Relaxed structures from a DFT study of the reaction Cl(g) + H* → HCl(g) (abstraction by a radical) at a surface Si atom at a step's edge on H-covered Si(001)-2×1 with unrebonded SB steps

They can include metastable forms and reference structures, such as a clean host or a free molecule. Learned potentials proposed many of the starting structures, and made any amorphous part.

A slab (ClH100Si204, net moment 1 μB), relaxed in r2SCAN+rVV10 with the first 128 atoms held:
305
Lattice="15.3748 0 0 0 30.7495 0 0 0 25" pbc="T T F"
H 1.922 0.789 6
H 5.766 0.789 6
H 9.609 0.789 6
H 13.453 0.789 6
H 1.922 3.055 6
H 5.766 3.055 6
H 9.609 3.055 6
H 13.453 3.055 6
H 1.922 4.633 6
H 5.766 4.633 6
H 9.609 4.633 6
H 13.453 4.633 6
H 1.922 6.899 6
H 5.766 6.899 6
H 9.609 6.899 6
H 13.453 6.899 6
H 1.922 8.476 6
H 5.766 8.476 6
H 9.609 8.476 6
H 13.453 8.476 6
H 1.922 10.742 6
H 5.766 10.742 6
H 9.609 10.742 6
H 13.453 10.742 6
H 1.922 12.32 6
H 5.766 12.32 6
H 9.609 12.32 6
H 13.453 12.32 6
H 1.922 14.586 6
H 5.766 14.586 6
H 9.609 14.586 6
H 13.453 14.586 6
H 1.922 16.164 6
H 5.766 16.164 6
H 9.609 16.164 6
H 13.453 16.164 6
H 1.922 18.43 6
H 5.766 18.43 6
H 9.609 18.43 6
H 13.453 18.43 6
H 1.922 20.007 6
H 5.766 20.007 6
H 9.609 20.007 6
H 13.453 20.007 6
H 1.922 22.273 6
H 5.766 22.273 6
H 9.609 22.273 6
H 13.453 22.273 6
H 1.922 23.851 6
H 5.766 23.851 6
H 9.609 23.851 6
H 13.453 23.851 6
H 1.922 26.117 6
H 5.766 26.117 6
H 9.609 26.117 6
H 13.453 26.117 6
H 1.922 27.695 6
H 5.766 27.695 6
H 9.609 27.695 6
H 13.453 27.695 6
H 1.922 29.961 6
H 5.766 29.961 6
H 9.609 29.961 6
H 13.453 29.961 6
Si 1.922 1.922 6.968
Si 5.766 1.922 6.968
Si 9.609 1.922 6.968
Si 13.453 1.922 6.968
Si 1.922 5.766 6.968
Si 5.766 5.766 6.968
Si 9.609 5.766 6.968
Si 13.453 5.766 6.968
Si 1.922 9.609 6.968
Si 5.766 9.609 6.968
Si 9.609 9.609 6.968
Si 13.453 9.609 6.968
Si 1.922 13.453 6.968
Si 5.766 13.453 6.968
Si 9.609 13.453 6.968
Si 13.453 13.453 6.968
Si 1.922 17.297 6.968
Si 5.766 17.297 6.968
Si 9.609 17.297 6.968
Si 13.453 17.297 6.968
Si 1.922 21.14 6.968
Si 5.766 21.14 6.968
Si 9.609 21.14 6.968
Si 13.453 21.14 6.968
Si 1.922 24.984 6.968
Si 5.766 24.984 6.968
Si 9.609 24.984 6.968
Si 13.453 24.984 6.968
Si 1.922 28.828 6.968
Si 5.766 28.828 6.968
Si 9.609 28.828 6.968
Si 13.453 28.828 6.968
Si 0 1.922 8.327
Si 3.844 1.922 8.327
Si 7.687 1.922 8.327
Si 11.531 1.922 8.327
Si 0 5.766 8.327
Si 3.844 5.766 8.327
Si 7.687 5.766 8.327
Si 11.531 5.766 8.327
Si 0 9.609 8.327
Si 3.844 9.609 8.327
Si 7.687 9.609 8.327
Si 11.531 9.609 8.327
Si 0 13.453 8.327
Si 3.844 13.453 8.327
Si 7.687 13.453 8.327
Si 11.531 13.453 8.327
Si 0 17.297 8.327
Si 3.844 17.297 8.327
Si 7.687 17.297 8.327
Si 11.531 17.297 8.327
Si 0 21.14 8.327
Si 3.844 21.14 8.327
Si 7.687 21.14 8.327
Si 11.531 21.14 8.327
Si 0 24.984 8.327
Si 3.844 24.984 8.327
Si 7.687 24.984 8.327
Si 11.531 24.984 8.327
Si 0 28.828 8.327
Si 3.844 28.828 8.327
Si 7.687 28.828 8.327
Si 11.531 28.828 8.327
Si 0 0.002 9.624
Si 3.844 0.002 9.624
Si 7.688 0.002 9.624
Si 11.531 0.002 9.624
Si 0.002 7.687 9.625
Si 3.845 7.686 9.625
Si 7.688 7.686 9.625
Si 11.531 7.686 9.625
Si 0.001 3.844 9.746
Si 3.844 3.844 9.746
Si 7.688 3.844 9.746
Si 11.531 3.844 9.746
Si 3.87 11.513 9.713
Si 7.671 11.514 9.718
Si 11.551 11.511 9.709
Si 15.367 11.519 9.722
Si 3.873 15.372 9.682
Si 7.655 15.366 9.694
Si 11.552 15.374 9.679
Si 15.34 15.373 9.676
Si 3.877 19.218 9.682
Si 7.651 19.217 9.683
Si 11.56 19.218 9.681
Si 15.337 19.219 9.68
Si 3.863 23.065 9.687
Si 7.666 23.065 9.687
Si 11.55 23.065 9.687
Si 15.355 23.065 9.688
Si 3.861 26.923 9.715
Si 7.67 26.923 9.715
Si 11.548 26.923 9.715
Si 15.358 26.923 9.715
Si 1.922 0.022 10.932
Si 5.766 0.005 10.933
Si 9.609 0.021 10.932
Si 13.453 0.006 10.932
Si 1.924 7.675 10.934
Si 5.767 7.677 10.934
Si 9.61 7.669 10.933
Si 13.454 7.68 10.932
Si 1.918 19.228 10.948
Si 9.616 11.444 11.048
Si 9.611 15.337 10.98
Si 1.922 15.366 10.964
Si 9.605 19.217 10.955
Si 1.922 23.111 10.997
Si 9.608 23.108 10.996
Si 1.947 11.452 11.068
Si 5.764 11.507 11.149
Si 13.455 11.513 11.136
Si 5.752 15.362 11.127
Si 13.448 15.385 11.098
Si 5.763 19.207 11.128
Si 13.448 19.219 11.121
Si 5.764 23.045 11.101
Si 13.452 23.05 11.101
Si 5.765 26.916 11.142
Si 13.453 26.918 11.142
Si 1.922 26.994 11.054
Si 9.609 26.993 11.053
Si 1.922 3.847 11.154
Si 5.766 3.843 11.152
Si 9.61 3.844 11.154
Si 13.453 3.844 11.152
Si 1.856 13.438 12.266
Si 9.628 13.396 12.305
Si 1.913 17.301 12.261
Si 9.603 17.284 12.268
Si 9.607 21.148 12.268
Si 1.92 21.152 12.269
Si 1.922 25.055 12.338
Si 9.608 25.053 12.336
Si 1.922 1.833 12.417
Si 5.766 1.824 12.411
Si 9.609 1.831 12.416
Si 13.453 1.825 12.411
Si 1.924 5.861 12.416
Si 5.767 5.86 12.414
Si 9.61 5.857 12.416
Si 13.454 5.863 12.412
Si 1.927 9.492 12.412
Si 5.767 9.493 12.413
Si 9.61 9.491 12.401
Si 13.454 9.501 12.407
Si 5.765 28.933 12.408
Si 9.609 28.949 12.399
Si 13.453 28.935 12.408
Si 1.922 28.951 12.399
Si 5.758 13.447 12.531
Si 13.448 13.474 12.484
Si 5.763 17.28 12.528
Si 13.443 17.296 12.515
Si 5.763 21.133 12.523
Si 13.45 21.14 12.522
Si 5.765 24.95 12.496
Si 13.452 24.954 12.498
Si -0.001 1.211 13.629
Si 3.845 1.21 13.629
Si 7.687 1.209 13.629
Si 11.532 1.21 13.629
Si 0.001 6.48 13.629
Si 3.846 6.476 13.633
Si 7.689 6.478 13.631
Si 11.533 6.478 13.629
Si 0 8.892 13.627
Si 3.848 8.888 13.636
Si 7.691 8.89 13.629
Si 11.531 8.89 13.624
Si 0.001 29.549 13.624
Si 3.843 29.548 13.624
Si 7.688 29.547 13.624
Si 11.531 29.548 13.624
Si 7.796 13.454 13.746
Si 0.099 17.295 13.749
Si 0.067 13.473 13.754
Si 11.461 13.478 13.76
Si 3.721 17.261 13.751
Si 7.797 17.276 13.769
Si 11.415 17.292 13.759
Si 0.108 21.132 13.761
Si 3.731 21.117 13.763
Si 7.796 21.128 13.763
Si 11.417 21.134 13.762
Si 3.773 24.943 13.771
Si 7.757 24.95 13.769
Si 0.071 24.951 13.771
Si 11.459 24.953 13.77
H 3.236 12.155 14.187
Si 4.115 13.36 14.271
H 0.122 12.238 14.597
H 7.891 12.213 14.569
H 11.436 12.253 14.619
H 0.086 26.165 14.646
H 7.772 26.165 14.644
H 11.443 26.169 14.643
H 3.759 26.153 14.653
H 3.848 1.738 15.025
H 7.684 1.738 15.025
H 11.534 1.738 15.025
H 15.371 1.739 15.025
H 3.846 5.942 15.027
H 7.687 5.946 15.026
H -0.001 5.952 15.026
H 11.536 5.95 15.025
H 0.003 9.421 15.022
H 3.844 9.424 15.029
H 7.696 9.421 15.023
H 11.526 9.42 15.019
Si 0.683 15.376 14.978
Si 3.079 15.368 15.011
Si 8.407 15.357 14.996
Si 10.817 15.38 14.994
Si 0.714 19.207 14.976
Si 3.121 19.186 14.975
Si 8.402 19.205 14.979
Si 10.81 19.212 14.978
Si 0.715 23.041 14.997
Si 3.127 23.031 14.996
Si 8.401 23.041 14.996
Si 10.813 23.044 14.996
H 0.008 29.019 15.019
H 3.835 29.018 15.019
H 7.696 29.017 15.019
H 11.523 29.018 15.019
Cl 5.266 12.844 15.979
H 0.146 15.394 16.37
H 7.871 15.37 16.387
H 11.362 15.398 16.384
H 3.531 15.538 16.424
H 0.175 19.204 16.368
H 3.656 19.189 16.368
H 7.868 19.211 16.373
H 11.348 19.212 16.371
H 0.18 23.024 16.39
H 3.662 23.019 16.39
H 7.866 23.026 16.389
H 11.349 23.026 16.389

A slab (ClH100Si204, net moment 1 μB), relaxed in r2SCAN+rVV10 with the first 128 atoms held:
305
Lattice="15.3748 0 0 0 30.7495 0 0 0 25" pbc="T T F"
H 1.922 0.789 6
H 5.766 0.789 6
H 9.609 0.789 6
H 13.453 0.789 6
H 1.922 3.055 6
H 5.766 3.055 6
H 9.609 3.055 6
H 13.453 3.055 6
H 1.922 4.633 6
H 5.766 4.633 6
H 9.609 4.633 6
H 13.453 4.633 6
H 1.922 6.899 6
H 5.766 6.899 6
H 9.609 6.899 6
H 13.453 6.899 6
H 1.922 8.476 6
H 5.766 8.476 6
H 9.609 8.476 6
H 13.453 8.476 6
H 1.922 10.742 6
H 5.766 10.742 6
H 9.609 10.742 6
H 13.453 10.742 6
H 1.922 12.32 6
H 5.766 12.32 6
H 9.609 12.32 6
H 13.453 12.32 6
H 1.922 14.586 6
H 5.766 14.586 6
H 9.609 14.586 6
H 13.453 14.586 6
H 1.922 16.164 6
H 5.766 16.164 6
H 9.609 16.164 6
H 13.453 16.164 6
H 1.922 18.43 6
H 5.766 18.43 6
H 9.609 18.43 6
H 13.453 18.43 6
H 1.922 20.007 6
H 5.766 20.007 6
H 9.609 20.007 6
H 13.453 20.007 6
H 1.922 22.273 6
H 5.766 22.273 6
H 9.609 22.273 6
H 13.453 22.273 6
H 1.922 23.851 6
H 5.766 23.851 6
H 9.609 23.851 6
H 13.453 23.851 6
H 1.922 26.117 6
H 5.766 26.117 6
H 9.609 26.117 6
H 13.453 26.117 6
H 1.922 27.695 6
H 5.766 27.695 6
H 9.609 27.695 6
H 13.453 27.695 6
H 1.922 29.961 6
H 5.766 29.961 6
H 9.609 29.961 6
H 13.453 29.961 6
Si 1.922 1.922 6.968
Si 5.766 1.922 6.968
Si 9.609 1.922 6.968
Si 13.453 1.922 6.968
Si 1.922 5.766 6.968
Si 5.766 5.766 6.968
Si 9.609 5.766 6.968
Si 13.453 5.766 6.968
Si 1.922 9.609 6.968
Si 5.766 9.609 6.968
Si 9.609 9.609 6.968
Si 13.453 9.609 6.968
Si 1.922 13.453 6.968
Si 5.766 13.453 6.968
Si 9.609 13.453 6.968
Si 13.453 13.453 6.968
Si 1.922 17.297 6.968
Si 5.766 17.297 6.968
Si 9.609 17.297 6.968
Si 13.453 17.297 6.968
Si 1.922 21.14 6.968
Si 5.766 21.14 6.968
Si 9.609 21.14 6.968
Si 13.453 21.14 6.968
Si 1.922 24.984 6.968
Si 5.766 24.984 6.968
Si 9.609 24.984 6.968
Si 13.453 24.984 6.968
Si 1.922 28.828 6.968
Si 5.766 28.828 6.968
Si 9.609 28.828 6.968
Si 13.453 28.828 6.968
Si 0 1.922 8.327
Si 3.844 1.922 8.327
Si 7.687 1.922 8.327
Si 11.531 1.922 8.327
Si 0 5.766 8.327
Si 3.844 5.766 8.327
Si 7.687 5.766 8.327
Si 11.531 5.766 8.327
Si 0 9.609 8.327
Si 3.844 9.609 8.327
Si 7.687 9.609 8.327
Si 11.531 9.609 8.327
Si 0 13.453 8.327
Si 3.844 13.453 8.327
Si 7.687 13.453 8.327
Si 11.531 13.453 8.327
Si 0 17.297 8.327
Si 3.844 17.297 8.327
Si 7.687 17.297 8.327
Si 11.531 17.297 8.327
Si 0 21.14 8.327
Si 3.844 21.14 8.327
Si 7.687 21.14 8.327
Si 11.531 21.14 8.327
Si 0 24.984 8.327
Si 3.844 24.984 8.327
Si 7.687 24.984 8.327
Si 11.531 24.984 8.327
Si 0 28.828 8.327
Si 3.844 28.828 8.327
Si 7.687 28.828 8.327
Si 11.531 28.828 8.327
Si 0 0.002 9.624
Si 3.844 0.002 9.624
Si 7.688 0.002 9.624
Si 11.531 0.002 9.624
Si 0.002 7.686 9.624
Si 3.846 7.686 9.625
Si 7.689 7.686 9.625
Si 11.532 7.686 9.625
Si 0.001 3.844 9.746
Si 3.843 3.844 9.745
Si 7.689 3.844 9.745
Si 11.531 3.844 9.745
Si 3.874 11.517 9.721
Si 7.677 11.516 9.72
Si 11.551 11.513 9.715
Si 15.369 11.512 9.71
Si 3.862 15.37 9.684
Si 7.667 15.371 9.684
Si 11.555 15.37 9.684
Si 15.356 15.373 9.685
Si 3.862 19.223 9.673
Si 7.651 19.216 9.684
Si 11.56 19.217 9.683
Si 15.331 19.218 9.683
Si 3.861 23.065 9.687
Si 7.665 23.064 9.688
Si 11.548 23.064 9.687
Si 15.351 23.065 9.687
Si 3.86 26.923 9.714
Si 7.67 26.923 9.715
Si 11.547 26.923 9.715
Si 15.356 26.923 9.715
Si 1.922 0.021 10.932
Si 5.766 0.008 10.932
Si 9.609 0.019 10.932
Si 13.453 0.005 10.932
Si 1.924 7.667 10.932
Si 5.768 7.688 10.934
Si 9.611 7.668 10.934
Si 13.455 7.679 10.932
Si 1.922 15.328 10.995
Si 9.612 15.311 10.986
Si 1.912 19.22 10.952
Si 9.606 19.203 10.961
Si 1.918 23.11 10.994
Si 9.606 23.1 10.997
Si 1.932 11.444 11.053
Si 9.616 11.448 11.061
Si 13.465 11.508 11.128
Si 5.764 15.392 11.094
Si 13.456 15.385 11.098
Si 5.748 19.238 11.104
Si 13.444 19.212 11.13
Si 13.448 23.047 11.102
Si 5.762 23.054 11.101
Si 5.764 26.921 11.14
Si 13.451 26.917 11.141
Si 1.921 26.994 11.052
Si 9.609 26.99 11.053
Si 1.923 3.845 11.154
Si 5.766 3.846 11.151
Si 9.61 3.844 11.153
Si 13.454 3.843 11.151
Si 5.78 11.537 11.159
Si 1.94 13.383 12.335
Si 9.634 13.389 12.347
Si 1.905 17.288 12.266
Si 9.6 17.25 12.271
Si 9.601 21.137 12.272
Si 1.913 21.151 12.267
Si 9.607 25.049 12.334
Si 1.918 25.055 12.334
Si 1.922 1.832 12.416
Si 5.766 1.827 12.411
Si 9.609 1.83 12.416
Si 13.453 1.825 12.411
Si 1.925 5.857 12.417
Si 5.768 5.866 12.41
Si 9.611 5.856 12.416
Si 13.455 5.861 12.412
Si 1.926 9.488 12.4
Si 5.773 9.509 12.414
Si 9.612 9.488 12.403
Si 13.456 9.5 12.407
Si 1.922 28.95 12.399
Si 5.765 28.936 12.407
Si 9.609 28.947 12.4
Si 13.453 28.934 12.408
Si 5.789 13.515 12.52
Si 13.484 13.469 12.473
Si 5.723 17.314 12.488
Si 13.432 17.287 12.531
Si 5.757 21.145 12.522
Si 13.443 21.136 12.526
Si 5.762 24.958 12.497
Si 13.449 24.953 12.496
Si -0.001 1.21 13.629
Si 3.845 1.211 13.628
Si 7.687 1.21 13.628
Si 11.532 1.209 13.629
Si 0.002 6.477 13.629
Si 3.848 6.48 13.629
Si 7.689 6.476 13.629
Si 11.534 6.477 13.629
Si 0.004 8.889 13.623
Si 3.848 8.891 13.625
Si 7.693 8.888 13.631
Si 11.534 8.889 13.626
Si 0 29.548 13.624
Si 3.843 29.549 13.624
Si 7.688 29.548 13.624
Si 11.53 29.547 13.624
Si 7.75 17.372 13.671
Si 7.792 13.418 13.799
Si 11.514 13.446 13.755
Si 0.087 13.475 13.764
Si 3.787 13.492 13.776
Si 0.096 17.296 13.763
Si 3.714 17.305 13.757
Si 11.392 17.264 13.777
Si 0.103 21.139 13.762
Si 3.724 21.142 13.761
Si 7.789 21.139 13.763
Si 11.409 21.118 13.769
Si 11.456 24.944 13.77
Si 0.067 24.957 13.768
Si 3.769 24.958 13.769
Si 7.756 24.959 13.768
H 7.757 12.053 14.418
H 11.494 12.21 14.599
H 0.099 12.259 14.636
H 3.774 12.274 14.646
H 0.082 26.174 14.639
H 3.752 26.176 14.64
H 7.774 26.178 14.637
H 11.438 26.156 14.649
H 3.847 1.739 15.025
H 7.685 1.738 15.025
H 11.534 1.737 15.025
H 15.371 1.738 15.025
H 0 5.949 15.025
H 7.685 5.943 15.024
H 11.536 5.948 15.025
H 3.85 5.95 15.025
H 0.01 9.419 15.018
H 3.835 9.42 15.021
H 7.702 9.411 15.028
H 11.529 9.418 15.021
Si 0.712 15.387 14.996
Si 3.123 15.396 14.999
Si 0.707 19.218 14.98
Si 3.115 19.223 14.98
Si 8.382 19.206 14.982
Si 10.788 19.195 14.986
Si 0.71 23.05 14.996
Si 10.807 23.035 14.998
Si 3.122 23.051 14.997
Si 8.396 23.051 14.997
H 0.008 29.018 15.019
H 3.836 29.019 15.019
H 7.694 29.018 15.019
H 11.523 29.017 15.019
Si 10.961 15.328 15.052
Si 8.695 14.749 15.562
H 7.845 15.782 16.208
H 0.173 15.399 16.387
H 3.657 15.427 16.392
H 11.69 15.366 16.354
H 0.171 19.22 16.373
H 3.654 19.218 16.372
H 7.824 19.194 16.366
H 11.32 19.197 16.381
H 0.174 23.032 16.389
H 3.658 23.03 16.389
H 7.859 23.031 16.389
H 11.342 23.021 16.391
Cl 9.031 13.329 17.072

A slab (ClH100Si204, net moment 1 μB), relaxed in r2SCAN+rVV10 with the first 128 atoms held:
305
Lattice="15.3748 0 0 0 30.7495 0 0 0 25" pbc="T T F"
H 1.922 0.789 6
H 5.766 0.789 6
H 9.609 0.789 6
H 13.453 0.789 6
H 1.922 3.055 6
H 5.766 3.055 6
H 9.609 3.055 6
H 13.453 3.055 6
H 1.922 4.633 6
H 5.766 4.633 6
H 9.609 4.633 6
H 13.453 4.633 6
H 1.922 6.899 6
H 5.766 6.899 6
H 9.609 6.899 6
H 13.453 6.899 6
H 1.922 8.476 6
H 5.766 8.476 6
H 9.609 8.476 6
H 13.453 8.476 6
H 1.922 10.742 6
H 5.766 10.742 6
H 9.609 10.742 6
H 13.453 10.742 6
H 1.922 12.32 6
H 5.766 12.32 6
H 9.609 12.32 6
H 13.453 12.32 6
H 1.922 14.586 6
H 5.766 14.586 6
H 9.609 14.586 6
H 13.453 14.586 6
H 1.922 16.164 6
H 5.766 16.164 6
H 9.609 16.164 6
H 13.453 16.164 6
H 1.922 18.43 6
H 5.766 18.43 6
H 9.609 18.43 6
H 13.453 18.43 6
H 1.922 20.007 6
H 5.766 20.007 6
H 9.609 20.007 6
H 13.453 20.007 6
H 1.922 22.273 6
H 5.766 22.273 6
H 9.609 22.273 6
H 13.453 22.273 6
H 1.922 23.851 6
H 5.766 23.851 6
H 9.609 23.851 6
H 13.453 23.851 6
H 1.922 26.117 6
H 5.766 26.117 6
H 9.609 26.117 6
H 13.453 26.117 6
H 1.922 27.695 6
H 5.766 27.695 6
H 9.609 27.695 6
H 13.453 27.695 6
H 1.922 29.961 6
H 5.766 29.961 6
H 9.609 29.961 6
H 13.453 29.961 6
Si 1.922 1.922 6.968
Si 5.766 1.922 6.968
Si 9.609 1.922 6.968
Si 13.453 1.922 6.968
Si 1.922 5.766 6.968
Si 5.766 5.766 6.968
Si 9.609 5.766 6.968
Si 13.453 5.766 6.968
Si 1.922 9.609 6.968
Si 5.766 9.609 6.968
Si 9.609 9.609 6.968
Si 13.453 9.609 6.968
Si 1.922 13.453 6.968
Si 5.766 13.453 6.968
Si 9.609 13.453 6.968
Si 13.453 13.453 6.968
Si 1.922 17.297 6.968
Si 5.766 17.297 6.968
Si 9.609 17.297 6.968
Si 13.453 17.297 6.968
Si 1.922 21.14 6.968
Si 5.766 21.14 6.968
Si 9.609 21.14 6.968
Si 13.453 21.14 6.968
Si 1.922 24.984 6.968
Si 5.766 24.984 6.968
Si 9.609 24.984 6.968
Si 13.453 24.984 6.968
Si 1.922 28.828 6.968
Si 5.766 28.828 6.968
Si 9.609 28.828 6.968
Si 13.453 28.828 6.968
Si 0 1.922 8.327
Si 3.844 1.922 8.327
Si 7.687 1.922 8.327
Si 11.531 1.922 8.327
Si 0 5.766 8.327
Si 3.844 5.766 8.327
Si 7.687 5.766 8.327
Si 11.531 5.766 8.327
Si 0 9.609 8.327
Si 3.844 9.609 8.327
Si 7.687 9.609 8.327
Si 11.531 9.609 8.327
Si 0 13.453 8.327
Si 3.844 13.453 8.327
Si 7.687 13.453 8.327
Si 11.531 13.453 8.327
Si 0 17.297 8.327
Si 3.844 17.297 8.327
Si 7.687 17.297 8.327
Si 11.531 17.297 8.327
Si 0 21.14 8.327
Si 3.844 21.14 8.327
Si 7.687 21.14 8.327
Si 11.531 21.14 8.327
Si 0 24.984 8.327
Si 3.844 24.984 8.327
Si 7.687 24.984 8.327
Si 11.531 24.984 8.327
Si 0 28.828 8.327
Si 3.844 28.828 8.327
Si 7.687 28.828 8.327
Si 11.531 28.828 8.327
Si 0 0.001 9.624
Si 3.843 0.001 9.625
Si 7.688 0.001 9.625
Si 11.531 0.001 9.624
Si 3.841 7.698 9.636
Si 7.69 7.698 9.636
Si 11.538 7.683 9.615
Si 15.367 7.683 9.615
Si 3.838 3.84 9.739
Si 7.693 3.84 9.739
Si 11.537 3.838 9.736
Si 15.368 3.838 9.736
Si 3.877 11.503 9.745
Si 7.654 11.503 9.745
Si 11.544 11.512 9.719
Si 15.361 11.512 9.719
Si 3.87 15.373 9.688
Si 7.661 15.373 9.688
Si 11.558 15.377 9.678
Si 15.348 15.377 9.678
Si 3.878 19.22 9.682
Si 7.653 19.22 9.682
Si 11.565 19.221 9.68
Si 15.341 19.221 9.68
Si 3.864 23.066 9.686
Si 7.667 23.066 9.686
Si 11.551 23.066 9.685
Si 15.355 23.066 9.685
Si 3.861 26.924 9.714
Si 7.67 26.924 9.714
Si 11.548 26.924 9.713
Si 15.358 26.924 9.713
Si 1.921 0.015 10.932
Si 5.766 0.002 10.93
Si 9.61 0.015 10.932
Si 13.453 0.004 10.932
Si 5.766 7.638 10.939
Si 1.906 7.651 10.921
Si 9.625 7.651 10.921
Si 13.453 7.679 10.932
Si 1.914 15.348 10.972
Si 9.617 15.348 10.972
Si 1.921 19.227 10.951
Si 9.61 19.227 10.951
Si 1.922 23.114 10.992
Si 9.61 23.114 10.992
Si 1.909 3.821 11.135
Si 5.766 3.825 11.129
Si 9.622 3.822 11.135
Si 13.453 3.838 11.148
Si 1.926 11.449 11.062
Si 9.605 11.448 11.062
Si 13.453 11.52 11.143
Si 5.766 15.373 11.119
Si 13.453 15.391 11.098
Si 5.766 19.221 11.125
Si 13.453 19.227 11.119
Si 5.766 23.055 11.098
Si 13.453 23.056 11.097
Si 5.766 26.919 11.139
Si 13.453 26.92 11.138
Si 1.922 26.994 11.05
Si 9.609 26.994 11.05
Si 5.765 11.481 11.232
Si 1.908 13.419 12.308
Si 9.623 13.419 12.308
Si 1.919 17.298 12.263
Si 9.612 17.298 12.263
Si 1.922 21.158 12.266
Si 9.61 21.158 12.266
Si 1.922 25.057 12.332
Si 9.609 25.057 12.332
Si 1.919 1.823 12.414
Si 5.766 1.819 12.408
Si 9.612 1.823 12.414
Si 13.453 1.822 12.411
Si 1.9 5.824 12.385
Si 5.766 5.826 12.406
Si 9.631 5.824 12.385
Si 13.453 5.855 12.405
Si 1.912 9.467 12.382
Si 9.619 9.467 12.382
Si 13.453 9.499 12.408
Si 1.922 28.946 12.4
Si 5.766 28.933 12.408
Si 9.61 28.946 12.4
Si 13.453 28.933 12.407
Si 13.453 13.487 12.496
Si 5.766 17.3 12.523
Si 13.453 17.306 12.512
Si 5.766 21.148 12.521
Si 13.453 21.15 12.519
Si 5.766 24.959 12.495
Si 13.453 24.959 12.494
Si 5.766 13.483 12.554
Si 5.766 9.823 13.042
Si 3.844 1.21 13.626
Si 7.687 1.21 13.626
Si 11.533 1.207 13.629
Si 15.373 1.207 13.629
Si 3.822 6.38 13.601
Si 7.709 6.38 13.602
Si 11.533 6.464 13.622
Si 15.373 6.464 13.622
Si 0 8.876 13.617
Si 11.531 8.876 13.617
Si 0 29.546 13.624
Si 3.843 29.548 13.624
Si 7.688 29.548 13.624
Si 11.531 29.546 13.624
Si 3.747 8.761 13.675
Si 7.784 8.761 13.675
Si 0.072 13.498 13.761
Si 3.72 13.537 13.77
Si 7.811 13.537 13.77
Si 11.459 13.498 13.761
Si 0.106 17.313 13.753
Si 3.729 17.328 13.757
Si 7.802 17.328 13.757
Si 11.426 17.313 13.753
Si 0.11 21.151 13.759
Si 3.732 21.158 13.76
Si 7.799 21.158 13.76
Si 11.421 21.151 13.759
Si 0.07 24.965 13.766
Si 3.772 24.969 13.767
Si 7.759 24.969 13.767
Si 11.461 24.965 13.766
H 0.104 12.275 14.623
H 11.427 12.275 14.623
H 0.087 26.185 14.633
H 3.756 26.193 14.629
H 7.775 26.193 14.629
H 11.444 26.185 14.633
H 3.51 12.364 14.658
H 8.021 12.364 14.658
Cl 5.765 11.007 14.865
H 3.847 1.742 15.022
H 7.684 1.742 15.022
H 11.533 1.738 15.024
H 15.373 1.738 15.024
H 3.82 5.829 14.989
H 7.711 5.829 14.989
H 0.003 5.928 15.015
H 11.528 5.928 15.015
H 0.02 9.403 15.012
H 11.51 9.403 15.012
Si 0.697 15.409 14.996
Si 3.103 15.438 14.997
Si 8.428 15.438 14.997
Si 10.834 15.409 14.996
Si 0.715 19.231 14.975
Si 3.122 19.242 14.976
Si 8.409 19.242 14.976
Si 10.816 19.231 14.975
Si 0.715 23.059 14.996
Si 3.127 23.065 14.996
Si 8.404 23.065 14.996
Si 10.816 23.059 14.996
H 0.007 29.017 15.02
H 3.837 29.021 15.02
H 7.694 29.021 15.02
H 11.524 29.017 15.02
H 3.512 9.143 15.097
H 8.02 9.143 15.097
H 0.145 15.429 16.382
H 3.647 15.437 16.387
H 7.885 15.437 16.387
H 11.386 15.429 16.382
H 0.176 19.228 16.367
H 3.659 19.234 16.368
H 7.872 19.234 16.368
H 11.355 19.228 16.367
H 0.178 23.04 16.388
H 3.663 23.043 16.389
H 7.868 23.043 16.389
H 11.353 23.04 16.388
